Relaxed point defects in CrTa3C4 (Pm-3m)

Each is one defect in a periodic cell, named by the atoms that it adds and removes. Nearby atoms may have rearranged, and its site needn't be the most stable one. Unless it was free, the lattice is the bulk crystal's, which may come from another functional.

One interstitial H atom (C8Cr2HTa6, net moment 4.8 μB), relaxed in r2SCAN with the lattice free:
17
Lattice="-4.4357 -4.4093 -0.0295 -0.0294 4.4093 -4.4357 4.4366 -0.0302 -4.4366" pbc="T T T"
Ta -0.032 -2.228 -6.664
C -0.054 -0.029 -6.704
C 2.168 2.17 -6.692
H 0.528 2.894 -5.052
Ta -2.145 -2.263 -4.468
C -0.028 -2.204 -4.497
Ta 2.139 -2.228 -4.493
C -2.274 -0.014 -4.485
Cr -0.039 0.032 -4.485
C 2.179 -0.029 -4.47
Cr -0.079 -4.343 -4.446
C -0.089 2.174 -4.436
Ta -0.057 -2.263 -2.379
C -2.254 -2.225 -2.27
Ta -2.246 0.003 -2.279
C -0.039 -0.014 -2.251
Ta 2.173 -0.03 -2.232
